Relaxed structures from a DFT study of interstitial H near the interface of SiO2 on Si(001) (model 2)

They can include metastable forms and reference structures, such as a clean host or a free molecule. Learned potentials proposed many of the starting structures, and made any amorphous part.

A periodic cell (H7O84Si167, net moment 1 μB), relaxed in r2SCAN:
258
Lattice="12.1738 0 0 0 12.1738 0 0.0833 -0.0539 29.9199" pbc="T T T"
H 12.143 8.185 0.044
Si 9.086 6.957 0.192
Si 7.039 10.757 0.529
O 7.875 7.954 0.632
Si 4.12 5.257 0.656
Si 0.945 0.418 0.807
O 8.609 5.593 0.924
O 3.878 6.811 1.035
H 3.539 1.242 1.113
Si 10.072 3.019 1.081
Si 11.181 7.761 1.077
O 2.058 11.435 1.129
Si 4.924 1.771 1.209
Si 0.037 4.104 1.208
Si 10.921 11.652 1.249
Si 7.336 8.847 1.919
O 3.015 9.118 1.86
Si 6.162 0.064 2.2
Si 8.746 4.601 2.222
Si 1.147 2.343 2.288
Si 4.752 3.769 2.359
Si 3.56 7.665 2.39
Si 2.532 10.575 2.438
Si 9.934 1.159 2.472
Si 12.069 6.075 2.451
Si 11.011 9.661 2.452
Si 6.753 4.277 3.527
Si 5.615 7.999 3.477
Si 7.944 0.667 3.626
Si 9.049 9.193 3.606
Si 4.372 11.504 3.601
Si 2.973 3.013 3.667
Si 1.816 6.695 3.677
Si 10.287 5.465 3.81
Si 0.656 10.228 3.813
Si 11.661 1.82 3.865
Si 6.146 6.133 4.885
Si 3.695 1.17 4.962
Si 7.322 2.481 4.983
Si 2.415 4.862 5.019
Si 9.654 7.356 5.034
Si 4.975 9.711 4.983
Si 8.509 10.996 5.005
Si 10.987 3.663 5.148
Si 0.069 12.112 5.113
Si 1.241 8.436 5.153
Si 5.502 1.83 6.346
Si 4.306 5.486 6.296
Si 1.914 0.569 6.401
Si 9.125 3.036 6.42
Si 0.644 4.304 6.448
Si 7.872 6.708 6.396
Si 11.516 7.895 6.423
Si 3.146 9.085 6.361
Si 6.724 10.36 6.394
Si 10.354 11.544 6.388
Si 6.115 0.009 7.734
Si 1.285 2.436 7.723
Si 4.897 3.665 7.706
Si 3.689 7.274 7.735
Si 2.533 10.908 7.724
Si 9.751 1.19 7.753
Si 8.511 4.875 7.759
Si 12.152 6.095 7.809
Si 7.289 8.531 7.764
Si 10.944 9.735 7.772
Si 11.618 1.843 9.046
Si 0.685 10.297 9.039
Si 7.936 0.586 9.115
Si 3.083 3.047 9.106
Si 6.699 4.253 9.12
Si 1.837 6.721 9.117
Si 5.468 7.917 9.129
Si 9.118 9.115 9.125
Si 4.307 11.569 9.115
Si 10.328 5.461 9.151
Si 0.378 0.079 10.235
Si 3.721 1.22 10.481
Si 7.312 2.396 10.463
Si 10.958 3.6 10.466
Si 2.447 4.878 10.45
Si 6.096 6.097 10.475
Si 9.717 7.308 10.492
Si 1.21 8.534 10.51
Si 4.837 9.743 10.491
Si 8.442 10.911 10.491
H 11.299 11.775 11.204
Si 9.129 2.957 11.815
Si 0.609 4.253 11.788
Si 4.27 5.48 11.818
Si 1.945 0.59 11.877
Si 5.519 1.798 11.867
Si 7.901 6.721 11.857
Si 11.527 7.934 11.857
Si 3.02 9.173 11.87
Si 6.642 10.342 11.86
Si 10.03 11.378 12.126
Si 1.238 2.435 13.135
Si 8.492 4.817 13.097
Si 12.111 6.064 13.136
Si 4.895 3.65 13.174
Si 3.673 7.326 13.15
Si 7.332 8.58 13.235
Si 9.644 1.16 13.284
Si 6.017 12.124 13.273
Si 10.936 9.643 13.406
Si 2.411 10.932 13.35
Si 1.786 6.729 14.39
Si 11.59 1.776 14.453
Si 3.071 3.026 14.5
Si 6.724 4.259 14.531
Si 10.255 5.423 14.475
Si 5.501 7.938 14.528
Si 7.814 0.527 14.656
Si 9.089 9.12 14.762
Si 0.579 10.339 14.781
Si 4.245 11.492 14.757
Si 2.524 4.965 15.696
Si 10.954 3.587 15.775
Si 6.325 6.174 15.839
Si 7.358 2.46 15.895
Si 9.364 7.076 15.918
Si 12.13 0.135 16.031
Si 3.648 1.274 15.969
Si 1.139 8.336 15.989
Si 4.843 9.557 16.123
Si 8.461 10.975 16.184
O 7.837 6.596 16.484
Si 0.591 4.465 16.952
Si 4.194 6.009 17.049
Si 11.467 7.269 17.149
Si 5.531 1.988 17.228
Si 9.336 2.599 17.196
Si 10.08 0.269 17.262
Si 3.196 8.21 17.301
Si 1.779 0.897 17.352
O 12.116 5.837 17.611
Si 6.725 9.94 17.561
O 5.249 3.298 18.148
O 6.023 0.829 18.248
H 2.148 11.937 18.237
Si 1.419 2.98 18.519
O 11.32 8.063 18.553
O 9.152 3.371 18.658
Si 4.212 4.391 18.738
O 2.997 8.527 18.906
Si 6.004 11.596 19.028
O 2.824 3.613 19.08
O 9.886 10.155 19.185
O 8.816 7.836 19.442
Si 7.259 8.374 19.366
Si 10.468 11.648 19.418
O 6.234 7.102 19.506
Si 10.224 8.635 19.57
O 4.505 11.379 19.617
O 0.401 2.875 19.778
O 12.039 11.669 19.874
O 4.822 4.938 20.132
Si 8.886 3.209 20.253
O 7.04 11.689 20.277
O 7.868 1.979 20.488
Si 2.928 8.34 20.516
H 7.034 9.186 20.584
O 9.624 0.066 20.671
Si 5.355 6.362 20.672
O 2.308 0.043 20.804
O 1.428 7.92 20.948
Si 8.093 0.473 21.033
O 10.276 2.884 21.01
O 8.218 4.506 20.962
O 4.062 7.285 21.02
O 10.953 8.661 21.003
Si 3.636 11.287 20.973
Si 11.864 2.73 21.213
O 3.226 9.752 21.224
Si 0.735 12.094 21.187
Si 12.185 7.903 21.732
O 0.136 1.29 21.796
O 11.713 6.361 21.795
O 6.295 5.998 21.948
O 4.546 11.746 22.218
O 0.142 3.841 22.278
Si 7.334 4.794 22.305
O 0.662 10.953 22.302
H 7.908 0.372 22.482
O 6.593 3.416 22.755
Si 12.022 5.275 22.937
O 0.11 8.611 23.197
O 8.259 5.234 23.567
Si 12.225 10.19 23.571
O 1.165 5.783 23.701
Si 4.593 0.019 23.764
O 4.96 1.585 23.76
O 10.717 10.744 23.787
O 10.83 5.285 24.01
Si 6.117 2.643 24.1
O 3.137 11.915 24.415
Si 9.432 4.788 24.599
O 5.708 11.399 24.607
O 9.543 3.172 24.707
O 7.33 1.843 24.834
O 8.208 10.649 24.755
O 6.329 8.883 24.943
O 0.968 10.479 24.882
O 3.251 5.226 25.003
O 5.627 6.356 24.957
Si 9.729 11.097 25.019
O 5.502 3.748 25.093
O 9.673 0.539 25.225
Si 1.666 5.407 25.176
Si 6.729 10.398 25.334
Si 8.838 1.915 25.433
Si 4.755 5.105 25.499
Si 2.393 10.973 25.489
O 0.991 3.98 25.596
Si 6.063 7.608 25.88
O 3.328 9.709 25.871
O 9.211 5.458 26.059
O 1.291 6.626 26.18
O 10.304 10.179 26.218
O 2.93 2.451 26.544
O 7.399 7.259 26.719
O 0.468 1.558 26.8
Si 1.396 2.911 26.754
O 4.872 7.913 26.93
O 2.161 11.749 26.885
O 8.785 2.24 27.013
O 6.676 10.548 26.966
O 4.733 5.168 27.116
H 3.645 2.658 27.156
Si 8.293 6.028 27.263
Si 3.743 9.002 27.279
O 12.027 8.507 27.482
Si 1.102 7.435 27.574
Si 11.134 9.877 27.561
Si 0.911 0.235 27.661
O 7.314 4.821 27.746
O 12.009 11.216 27.837
O 2.435 8.301 27.918
O 5.444 2.922 28.066
O 1.163 3.693 28.133
Si 5.781 4.515 28.143
O 5.512 0.301 28.255
O 4.426 10.061 28.31
Si 5.841 10.874 28.346
O 9.295 0.157 28.484
Si 8.888 1.726 28.526
O 9.175 6.585 28.507
O 0.93 6.28 28.716
O 10.015 9.789 28.755
Si 5.874 1.681 29.031
O 1.277 0.752 29.156
O 7.468 1.825 29.286
Si 1.324 4.791 29.286
O 9.889 2.654 29.391
O 5.508 5.128 29.604
Si 9.403 11.1 29.574
O 2.895 4.727 29.742

A periodic cell (H7O84Si167, charge -1), relaxed in r2SCAN:
258
Lattice="12.1738 0 0 0 12.1738 0 0.0833 -0.0539 29.9199" pbc="T T T"
H 12.118 8.185 0.051
Si 9.071 6.952 0.208
Si 7.027 10.749 0.546
Si 4.105 5.25 0.668
O 7.855 7.938 0.657
Si 0.933 0.412 0.823
O 8.604 5.575 0.918
O 3.864 6.804 1.048
H 3.527 1.233 1.107
Si 10.059 3.008 1.092
Si 11.166 7.758 1.092
O 2.044 11.426 1.141
Si 4.911 1.762 1.222
Si 0.022 4.098 1.222
Si 10.908 11.645 1.262
Si 7.319 8.841 1.943
O 2.994 9.107 1.873
Si 6.145 0.056 2.218
Si 8.731 4.591 2.227
Si 1.132 2.337 2.302
Si 4.731 3.762 2.37
Si 3.543 7.656 2.408
Si 9.92 1.152 2.486
Si 12.056 6.071 2.463
Si 10.994 9.656 2.469
Si 2.514 10.566 2.455
Si 6.734 4.275 3.53
Si 5.591 8 3.503
Si 7.929 0.662 3.642
Si 9.032 9.189 3.625
Si 4.351 11.498 3.62
Si 2.956 3.005 3.685
Si 1.801 6.684 3.697
Si 10.27 5.456 3.815
Si 0.64 10.223 3.83
Si 11.646 1.814 3.88
Si 6.13 6.127 4.899
Si 3.675 1.164 4.984
Si 7.303 2.485 4.987
Si 2.392 4.848 5.045
Si 9.638 7.343 5.04
Si 4.949 9.713 5.014
Si 8.501 10.997 5.027
Si 0.047 12.106 5.133
Si 10.965 3.658 5.159
Si 1.22 8.428 5.17
Si 4.291 5.477 6.311
Si 1.893 0.561 6.428
Si 5.489 1.829 6.354
Si 9.102 3.03 6.424
Si 7.856 6.707 6.407
Si 11.492 7.89 6.429
Si 3.112 9.089 6.394
Si 6.709 10.364 6.413
Si 10.342 11.543 6.419
Si 0.619 4.28 6.476
Si 4.886 3.658 7.723
Si 3.681 7.27 7.748
Si 6.105 0.019 7.752
Si 9.749 1.202 7.772
Si 1.268 2.422 7.764
Si 8.502 4.875 7.763
Si 12.141 6.092 7.814
Si 7.286 8.533 7.778
Si 10.946 9.73 7.79
Si 2.511 10.91 7.771
Si 7.933 0.589 9.121
Si 11.592 1.847 9.088
Si 3.08 3.024 9.125
Si 6.693 4.251 9.129
Si 1.835 6.701 9.125
Si 5.465 7.92 9.135
Si 9.115 9.131 9.133
Si 0.663 10.279 9.084
Si 4.3 11.576 9.13
Si 10.316 5.474 9.157
H 10.61 11.631 9.347
Si 11.93 12.046 10.316
Si 3.629 1.181 10.515
Si 7.28 2.388 10.47
Si 10.948 3.622 10.467
Si 2.442 4.861 10.457
Si 6.098 6.1 10.478
Si 9.72 7.325 10.492
Si 1.24 8.518 10.514
Si 4.86 9.754 10.499
Si 8.537 10.953 10.501
Si 1.74 0.512 11.787
Si 9.12 2.952 11.813
Si 0.605 4.242 11.8
Si 4.271 5.479 11.818
Si 6.691 10.366 11.835
Si 5.466 1.783 11.861
Si 7.91 6.728 11.857
Si 11.544 7.94 11.857
Si 3.041 9.185 11.88
Si 10.327 11.481 11.939
Si 1.251 2.396 13.104
Si 8.5 4.817 13.092
Si 12.125 6.069 13.132
Si 3.689 7.333 13.147
Si 9.703 1.135 13.239
Si 4.896 3.648 13.174
Si 7.345 8.6 13.221
Si 2.414 10.971 13.324
Si 6.023 12.12 13.262
Si 10.98 9.707 13.358
Si 11.605 1.797 14.448
Si 1.801 6.735 14.385
Si 3.063 3.024 14.482
Si 6.736 4.261 14.526
Si 10.269 5.425 14.466
Si 5.52 7.949 14.519
Si 7.851 0.521 14.608
Si 9.128 9.149 14.717
Si 4.25 11.493 14.741
Si 0.612 10.342 14.77
Si 2.537 4.966 15.686
Si 10.971 3.598 15.777
Si 6.351 6.189 15.822
Si 7.386 2.445 15.865
Si 9.394 7.101 15.882
Si 12.149 0.141 16.015
Si 3.661 1.279 15.953
Si 1.162 8.347 15.98
Si 4.854 9.565 16.114
Si 8.482 10.981 16.158
O 7.865 6.63 16.457
Si 0.605 4.483 16.951
Si 4.216 6.018 17.029
Si 11.487 7.285 17.132
Si 10.099 0.272 17.246
Si 5.55 1.983 17.202
Si 9.35 2.601 17.183
Si 1.793 0.909 17.341
Si 3.213 8.212 17.292
Si 6.744 9.946 17.543
O 12.127 5.853 17.614
O 5.288 3.309 18.111
H 2.16 11.96 18.241
O 6.014 0.835 18.251
Si 1.445 2.993 18.507
O 11.334 8.083 18.537
O 9.146 3.371 18.651
Si 4.245 4.394 18.706
O 3.008 8.523 18.904
Si 6.016 11.594 19.015
O 2.863 3.61 19.06
O 9.889 10.161 19.192
Si 7.276 8.385 19.35
O 8.831 7.836 19.434
Si 10.478 11.655 19.403
O 6.252 7.111 19.503
Si 10.237 8.64 19.557
O 4.524 11.361 19.623
O 0.447 2.901 19.788
O 12.048 11.668 19.869
O 4.857 4.932 20.108
Si 8.898 3.208 20.244
O 7.053 11.695 20.267
O 7.88 1.983 20.498
Si 2.94 8.328 20.508
H 7.055 9.193 20.573
O 9.638 0.075 20.663
Si 5.372 6.358 20.656
O 2.321 0.028 20.807
Si 8.107 0.472 21.025
O 10.297 2.884 20.986
O 8.238 4.503 20.971
O 4.072 7.269 21.011
O 1.441 7.906 20.951
O 10.967 8.656 20.992
Si 3.648 11.27 20.971
Si 11.884 2.736 21.204
O 3.235 9.737 21.228
Si 0.744 12.092 21.179
Si 12.194 7.899 21.726
O 0.154 1.294 21.786
O 11.715 6.359 21.802
O 6.304 5.992 21.942
O 4.549 11.73 22.225
O 0.134 3.836 22.294
Si 7.34 4.788 22.303
O 0.658 10.958 22.303
H 7.921 0.36 22.475
O 6.594 3.411 22.753
Si 12.015 5.272 22.946
O 0.113 8.611 23.192
O 8.252 5.226 23.577
Si 12.223 10.19 23.567
O 1.157 5.779 23.714
Si 4.593 0.012 23.767
O 4.962 1.578 23.759
O 10.712 10.737 23.791
O 10.822 5.289 24.019
Si 6.116 2.639 24.097
O 3.137 11.915 24.422
Si 9.426 4.785 24.609
O 5.705 11.397 24.619
O 9.543 3.17 24.719
O 7.329 1.843 24.836
O 8.202 10.642 24.765
O 0.964 10.479 24.88
O 3.242 5.216 25.013
O 5.612 6.354 24.96
O 6.321 8.88 24.951
Si 9.724 11.091 25.023
O 5.497 3.745 25.089
O 9.669 0.534 25.227
Si 1.657 5.401 25.188
Si 6.724 10.394 25.346
Si 8.836 1.91 25.44
Si 4.748 5.098 25.503
Si 2.386 10.973 25.493
O 0.982 3.974 25.606
Si 6.051 7.603 25.885
O 3.318 9.707 25.878
O 9.201 5.454 26.07
O 1.285 6.621 26.191
O 10.299 10.174 26.223
O 2.922 2.458 26.558
O 7.385 7.25 26.724
O 0.459 1.554 26.813
Si 1.384 2.909 26.769
O 4.859 7.909 26.934
O 2.151 11.749 26.889
O 8.779 2.231 27.02
O 6.67 10.541 26.976
O 4.731 5.161 27.119
H 3.631 2.647 27.183
Si 8.282 6.024 27.276
Si 3.733 9 27.286
O 12.018 8.502 27.487
Si 1.092 7.431 27.585
Si 11.123 9.873 27.57
Si 0.902 0.229 27.674
O 7.305 4.814 27.758
O 12.001 11.21 27.842
O 2.425 8.299 27.925
O 5.432 2.917 28.078
O 1.143 3.693 28.143
Si 5.772 4.509 28.156
O 5.508 0.297 28.262
O 4.418 10.059 28.315
Si 5.837 10.87 28.361
O 9.28 0.148 28.491
Si 8.88 1.718 28.535
O 9.159 6.591 28.517
O 0.918 6.277 28.725
O 10.002 9.785 28.759
Si 5.864 1.676 29.046
O 1.269 0.742 29.167
O 7.459 1.826 29.291
Si 1.309 4.787 29.302
O 9.885 2.643 29.397
O 5.493 5.127 29.612
Si 9.391 11.093 29.587
O 2.884 4.726 29.74

A periodic cell (H7O84Si167, charge +1), relaxed in r2SCAN:
258
Lattice="12.1738 0 0 0 12.1738 0 0.0833 -0.0539 29.9199" pbc="T T T"
H 12.143 8.187 0.048
Si 9.078 6.958 0.19
Si 7.033 10.756 0.521
O 7.866 7.95 0.639
Si 4.114 5.256 0.651
Si 0.94 0.415 0.802
O 8.608 5.594 0.927
O 3.871 6.808 1.042
H 3.533 1.239 1.12
Si 10.068 3.017 1.076
Si 11.174 7.762 1.073
O 2.052 11.432 1.133
Si 4.919 1.769 1.206
Si 0.031 4.104 1.201
Si 10.915 11.651 1.244
Si 7.326 8.851 1.917
O 2.999 9.11 1.874
Si 6.158 0.062 2.194
Si 8.74 4.598 2.218
Si 1.14 2.342 2.281
Si 4.745 3.768 2.355
Si 12.06 6.073 2.447
Si 3.55 7.658 2.396
Si 11.003 9.661 2.448
Si 2.524 10.573 2.439
Si 9.929 1.158 2.469
Si 6.745 4.277 3.522
Si 5.604 8 3.483
Si 7.937 0.667 3.62
Si 9.041 9.191 3.602
Si 4.367 11.503 3.597
Si 2.965 3.013 3.661
Si 1.802 6.685 3.682
Si 10.281 5.462 3.808
Si 0.645 10.226 3.811
Si 11.656 1.82 3.859
Si 6.138 6.131 4.883
Si 3.691 1.171 4.955
Si 7.315 2.481 4.976
Si 2.405 4.85 5.027
Si 9.645 7.355 5.03
Si 4.96 9.715 4.988
Si 8.499 10.996 4.997
Si 10.979 3.659 5.145
Si 0.059 12.112 5.109
Si 1.23 8.434 5.152
Si 5.495 1.834 6.338
Si 4.299 5.485 6.294
Si 1.908 0.569 6.392
Si 9.116 3.039 6.414
Si 7.864 6.706 6.392
Si 11.507 7.888 6.42
Si 3.129 9.082 6.368
Si 6.717 10.36 6.389
Si 10.344 11.543 6.379
Si 0.628 4.293 6.458
Si 6.108 0.012 7.723
Si 9.739 1.187 7.741
Si 1.283 2.424 7.73
Si 4.893 3.666 7.702
Si 3.687 7.273 7.736
Si 2.532 10.918 7.724
Si 8.504 4.876 7.756
Si 12.147 6.094 7.811
Si 7.283 8.531 7.757
Si 10.935 9.735 7.762
Si 0.674 10.286 9.041
Si 7.924 0.596 9.107
Si 11.589 1.843 9.056
Si 3.081 3.052 9.105
Si 6.692 4.256 9.118
Si 10.321 5.461 9.147
Si 1.836 6.718 9.115
Si 5.469 7.915 9.126
Si 9.117 9.106 9.119
Si 4.31 11.57 9.112
Si 0.332 0.064 10.277
Si 3.713 1.22 10.473
Si 7.293 2.398 10.462
Si 10.952 3.61 10.473
Si 2.446 4.879 10.454
Si 6.096 6.098 10.476
Si 9.718 7.307 10.492
Si 1.225 8.532 10.514
Si 4.849 9.745 10.487
Si 8.448 10.916 10.467
H 11.328 11.704 11.213
Si 9.114 2.967 11.809
Si 0.608 4.258 11.791
Si 4.272 5.481 11.819
Si 1.938 0.59 11.901
Si 5.504 1.798 11.875
Si 7.903 6.724 11.856
Si 11.533 7.931 11.851
Si 3.037 9.175 11.874
Si 6.65 10.346 11.865
Si 10.046 11.389 12.111
Si 1.242 2.45 13.145
Si 8.493 4.823 13.101
Si 12.117 6.069 13.14
Si 4.894 3.655 13.181
Si 3.681 7.325 13.153
Si 7.336 8.582 13.237
Si 9.667 1.183 13.277
Si 6.017 12.124 13.275
Si 10.959 9.643 13.404
Si 2.424 10.926 13.36
Si 1.794 6.731 14.392
Si 11.604 1.78 14.468
Si 3.077 3.031 14.512
Si 6.729 4.262 14.533
Si 10.263 5.421 14.474
Si 5.505 7.944 14.531
Si 7.827 0.514 14.647
Si 9.094 9.132 14.761
Si 0.591 10.345 14.793
Si 4.254 11.494 14.768
Si 2.532 4.973 15.704
Si 10.963 3.592 15.784
Si 6.333 6.182 15.838
Si 7.378 2.456 15.88
Si 9.38 7.079 15.911
Si 12.135 0.135 16.045
Si 3.653 1.276 15.977
Si 1.15 8.336 15.991
Si 4.851 9.559 16.131
Si 8.469 10.977 16.193
O 7.85 6.612 16.467
Si 0.602 4.468 16.963
Si 4.206 6.015 17.053
Si 5.547 1.984 17.221
Si 9.343 2.6 17.201
Si 11.475 7.274 17.153
Si 10.085 0.27 17.275
Si 3.204 8.214 17.309
Si 1.786 0.896 17.363
O 12.117 5.84 17.61
Si 6.732 9.94 17.569
O 5.283 3.312 18.12
O 6.036 0.829 18.241
H 2.154 11.928 18.238
Si 1.435 2.98 18.53
O 11.326 8.077 18.546
O 9.141 3.378 18.652
Si 4.239 4.388 18.733
O 2.998 8.529 18.908
Si 6.008 11.6 19.034
O 2.856 3.598 19.061
O 9.884 10.155 19.186
O 8.825 7.83 19.433
Si 7.27 8.37 19.372
Si 10.469 11.645 19.434
O 6.238 7.104 19.502
Si 10.229 8.636 19.573
O 4.507 11.388 19.614
O 0.431 2.886 19.794
O 12.041 11.669 19.874
O 4.844 4.933 20.126
Si 8.888 3.21 20.253
O 7.045 11.69 20.278
O 7.873 1.977 20.483
Si 2.932 8.339 20.521
H 7.05 9.187 20.586
O 9.624 0.062 20.683
Si 5.363 6.361 20.674
O 2.31 0.037 20.799
O 1.432 7.924 20.949
Si 8.094 0.475 21.041
O 10.287 2.875 20.984
O 8.227 4.505 20.968
O 4.063 7.275 21.012
O 10.959 8.66 21.001
Si 3.642 11.289 20.975
Si 11.872 2.729 21.22
O 3.243 9.75 21.223
Si 0.739 12.09 21.192
Si 12.19 7.901 21.737
O 0.14 1.287 21.797
O 11.719 6.359 21.791
O 6.304 6.001 21.947
O 4.551 11.753 22.216
O 0.13 3.838 22.291
Si 7.339 4.793 22.31
O 0.665 10.946 22.301
H 7.9 0.379 22.489
O 6.591 3.417 22.751
Si 12.02 5.278 22.942
O 0.11 8.608 23.201
O 8.259 5.232 23.573
Si 12.224 10.188 23.574
O 1.167 5.784 23.7
Si 4.593 0.023 23.766
O 4.959 1.589 23.763
O 10.716 10.744 23.784
O 10.827 5.298 24.013
Si 6.118 2.645 24.099
O 3.135 11.915 24.412
Si 9.435 4.789 24.604
O 5.707 11.402 24.608
O 9.552 3.174 24.708
O 7.336 1.845 24.825
O 8.207 10.652 24.754
O 6.329 8.886 24.941
O 0.966 10.48 24.883
O 3.251 5.218 25.002
O 5.622 6.359 24.953
Si 9.729 11.098 25.017
O 5.51 3.751 25.096
O 9.676 0.54 25.224
Si 1.666 5.404 25.175
Si 6.729 10.4 25.332
Si 8.842 1.916 25.429
Si 4.755 5.106 25.497
Si 2.392 10.974 25.488
O 0.987 3.979 25.593
Si 6.061 7.61 25.876
O 3.327 9.71 25.87
O 9.212 5.455 26.065
O 1.292 6.622 26.181
O 10.302 10.18 26.217
O 2.925 2.449 26.541
Si 1.391 2.909 26.749
O 7.397 7.257 26.716
O 0.462 1.556 26.801
O 4.872 7.915 26.929
O 2.159 11.75 26.884
O 8.779 2.24 27.01
O 6.675 10.55 26.965
O 4.732 5.172 27.115
H 3.639 2.656 27.154
Si 8.289 6.029 27.262
Si 3.74 9 27.276
O 12.025 8.505 27.483
Si 1.101 7.435 27.57
Si 11.133 9.876 27.557
Si 0.907 0.233 27.658
O 7.314 4.821 27.753
O 12.007 11.214 27.841
O 2.434 8.299 27.919
O 5.44 2.926 28.069
O 1.157 3.691 28.131
Si 5.779 4.518 28.142
O 5.505 0.302 28.255
O 4.421 10.061 28.311
Si 5.834 10.875 28.339
O 9.29 0.156 28.482
Si 8.882 1.725 28.521
O 9.169 6.589 28.509
O 0.926 6.282 28.718
O 10.013 9.786 28.755
Si 5.871 1.682 29.026
O 1.274 0.75 29.155
O 7.464 1.822 29.287
Si 1.32 4.792 29.277
O 9.885 2.65 29.39
O 5.504 5.129 29.606
Si 9.399 11.096 29.566
O 2.888 4.725 29.745
